Relaxed surfaces of Mg2BeZnTe4 (I-4)

Miller indices refer to the conventional cell with roughly a = 6.2 Å, c = 12.2 Å. A slab's termination, or an adsorbate's site, needn't be the most stable one. Unless it was free, the lattice is the bulk crystal's, which may come from another functional.

A (110) slab (3 Be, 6 Mg, 12 Te and 3 Zn atoms), relaxed in r2SCAN with the first 8 atoms held:
24
Lattice="7.4983 0 0 -2.3294 7.1273 0 0 0 25.5993" pbc="T T F"
Mg 0 0 11.641
Te 0.233 2.791 11.562
Be 2.584 3.564 11.641
Te 2.588 6.038 11.719
Te 3.712 2.649 13.646
Zn 3.749 0 13.842
Mg -1.165 3.564 13.842
Te -1.11 6.34 14.037
Te 2.751 6.386 7.004
Te -0.131 2.497 7.149
Mg 2.244 3.78 7.723
Be 7.119 0.198 7.783
Te -1.18 6.201 9.247
Zn -1.13 3.523 9.364
Mg 1.469 7.107 9.36
Te 3.841 2.74 9.69
Te 2.837 6.324 15.935
Te 0.029 2.471 16.115
Mg 2.624 3.539 16.106
Be -2.306 7.105 16.1
Zn 5.927 3.762 17.698
Mg 3.426 0.236 17.765
Te -1.369 6.283 18.203
Te 3.712 2.813 18.561

A (110) slab (6 Be, 12 Mg, 24 Te and 6 Zn atoms), relaxed in r2SCAN:
48
Lattice="8.8043 0 0 0 12.1401 0 0 0 27.5264" pbc="T T F"
Te 8.51 4.991 7.01
Te 5.026 11.12 6.999
Zn 0.886 3.149 8.034
Mg 4.318 8.952 8.225
Te 2.239 1.39 9.147
Be 5.058 11.915 9.149
Te 6.403 1.745 9.237
Be 8.2 5.716 9.182
Te 2.137 7.594 9.223
Te 6.592 7.524 9.289
Mg 8.61 0.273 9.699
Mg 4.316 6.234 10.082
Te 8.67 4.647 11.341
Te 4.416 10.78 11.305
Zn 2.363 9.044 11.394
Mg 2.05 2.895 11.497
Zn 6.657 2.889 11.537
Mg 6.591 9.047 11.612
Te 0.137 10.551 11.692
Te 4.415 4.319 11.955
Te 2.436 7.489 13.639
Te 6.872 1.34 13.68
Be 0.062 11.987 13.703
Mg 4.41 0.037 13.771
Be 4.34 5.917 13.823
Mg 8.796 6.107 13.756
Te 6.334 7.41 13.847
Te 1.966 1.419 13.888
Te 8.792 10.389 15.571
Te 4.265 4.481 15.834
Mg 6.615 2.977 15.914
Mg 2.352 8.965 16.029
Zn 6.549 8.959 15.989
Zn 2.039 2.974 16.132
Te 8.79 4.71 16.221
Te 4.536 10.717 16.186
Mg 0.086 0.164 17.445
Mg 4.597 6.343 17.827
Te 6.615 1.454 18.237
Te 2.265 1.524 18.304
Te 6.803 7.815 18.289
Be 5.006 11.786 18.344
Be 8.148 5.845 18.378
Te 2.163 7.46 18.379
Mg 0.084 2.882 19.301
Zn 3.516 9.219 19.492
Te 8.18 5.05 20.527
Te 4.696 11.061 20.516

A (102) slab (5 Be, 10 Mg, 20 Te and 5 Zn atoms), relaxed in r2SCAN with the first 8 atoms held:
40
Lattice="6.2255 0 0 0 17.39 0 0 0 23.3023" pbc="T T F"
Te 4.586 15.198 11.506
Te 4.863 2.17 11.68
Be 0 4.238 11.69
Mg 0 8.585 11.69
Mg 0 12.933 11.69
Zn 0 17.28 11.69
Te 4.752 6.225 11.777
Te 4.475 10.747 11.796
Te 4.592 2.298 7.031
Te 4.744 6.648 7.166
Te 4.619 10.589 7.272
Te 4.286 15.178 7.288
Mg 5.797 12.981 7.831
Mg 5.799 17.373 7.842
Zn 5.785 4.409 7.88
Be 5.805 8.638 7.925
Mg 3.177 2.136 9.415
Mg 3.148 6.487 9.445
Te 1.48 8.73 9.358
Zn 3.153 10.821 9.45
Be 3.139 15.152 9.448
Te 1.748 13.082 9.499
Te 1.68 17.165 9.601
Te 1.421 4.295 9.673
Te 1.525 4.272 13.678
Mg 3.142 1.991 13.929
Te 1.758 8.626 13.872
Be 3.117 10.706 13.92
Te 1.654 12.714 13.914
Te 1.386 17.196 13.934
Zn 3.188 6.354 13.961
Mg 3.167 15.052 13.953
Mg 5.789 8.533 15.543
Zn 5.805 12.899 15.454
Be 5.792 17.162 15.477
Mg 5.799 4.079 15.584
Te 4.383 10.824 16.008
Te 4.786 15.143 16.21
Te 4.649 1.702 16.253
Te 4.406 6.301 16.296

A (103) slab (8 Be, 16 Mg, 32 Te and 8 Zn atoms), relaxed in r2SCAN with the first 26 atoms held:
64
Lattice="11.5646 0 0 3.3514 11.9916 0 0 0 27.8916" pbc="T T F"
Zn 10.644 0.257 11.401
Zn 12.32 6.253 11.401
Te 1.602 0.967 11.837
Te 3.278 6.963 11.837
Be 4.862 5.105 12.249
Be 6.537 11.101 12.249
Te 5.444 0.008 12.722
Te 7.12 6.004 12.722
Mg 8.968 3.958 13.098
Mg 10.644 9.953 13.098
Te 11.461 5.078 13.624
Te 13.137 11.074 13.624
Mg 1.51 2.81 13.946
Mg 3.186 8.806 13.946
Te 4.126 3.781 14.208
Te 5.801 9.777 14.208
Zn 5.617 1.662 14.794
Zn 7.293 7.658 14.794
Te 8.139 2.372 15.23
Te 9.815 8.368 15.23
Be 9.724 0.515 15.642
Be 11.399 6.51 15.642
Te 0.417 1.413 16.115
Te 2.093 7.409 16.115
Mg 3.941 5.363 16.49
Mg 5.617 11.358 16.49
Te 4.396 6.973 7.147
Te 2.68 1.075 7.385
Te 10.161 11.732 8.25
Te 8.431 5.617 8.255
Zn 5.848 5.411 8.424
Zn 7.655 11.425 8.52
Mg 4.652 11.622 9.135
Te 12.156 4.799 9.222
Be 9.898 4.173 9.411
Mg 3.905 8.183 9.435
Be 11.388 10.131 9.421
Te 13.767 10.486 9.37
Mg 2.422 2.788 9.592
Te 6.507 9.683 10.201
Te 4.964 3.692 10.255
Mg 8.145 7.298 10.403
Mg 6.543 1.415 10.499
Te 9.165 2.363 10.821
Te 10.72 8.369 10.84
Te 4.767 0.491 17.008
Te 6.459 6.484 16.986
Mg 8.121 4.276 17.381
Mg 9.737 10.218 17.403
Te 12.401 11.142 17.595
Te 10.769 5.184 17.705
Zn 12.277 2.882 18.336
Zn 2.592 8.558 18.33
Be 4.884 2.406 18.469
Be 6.782 8.242 18.552
Te 3.101 3.901 18.742
Te 4.939 9.768 18.669
Mg 8.853 1.398 19.233
Mg 10.921 7.38 19.425
Te 6.845 3.129 19.579
Te 8.702 8.969 19.671
Mg 14.253 10.965 19.946
Te 11.239 1.654 20.496
Te 13.162 8.404 20.678

A (001) slab (3 Be, 6 Mg, 12 Te and 3 Zn atoms), relaxed in r2SCAN with the first 14 atoms held:
24
Lattice="6.2255 0 0 0 6.2255 0 0 0 32.5301" pbc="T T F"
Te 4.752 1.363 11.78
Te 1.474 4.863 11.78
Be 0 0 13.23
Mg 3.113 3.113 13.23
Te 1.363 1.474 14.68
Te 4.863 4.752 14.68
Mg 3.113 0 16.265
Zn 0 3.113 16.265
Te 4.586 1.75 17.85
Te 1.639 4.475 17.85
Mg 0 0 19.3
Be 3.113 3.113 19.3
Te 1.75 1.639 20.75
Te 4.475 4.586 20.75
Te 1.797 1.705 8.549
Te 4.429 4.52 8.549
Mg 0 0 9.446
Zn 3.113 0 10.045
Mg 0 3.113 10.109
Zn 3.113 0 22.332
Mg 0 3.113 22.362
Be 0 0 24.004
Te 4.584 1.509 24.008
Te 1.641 4.717 24.008
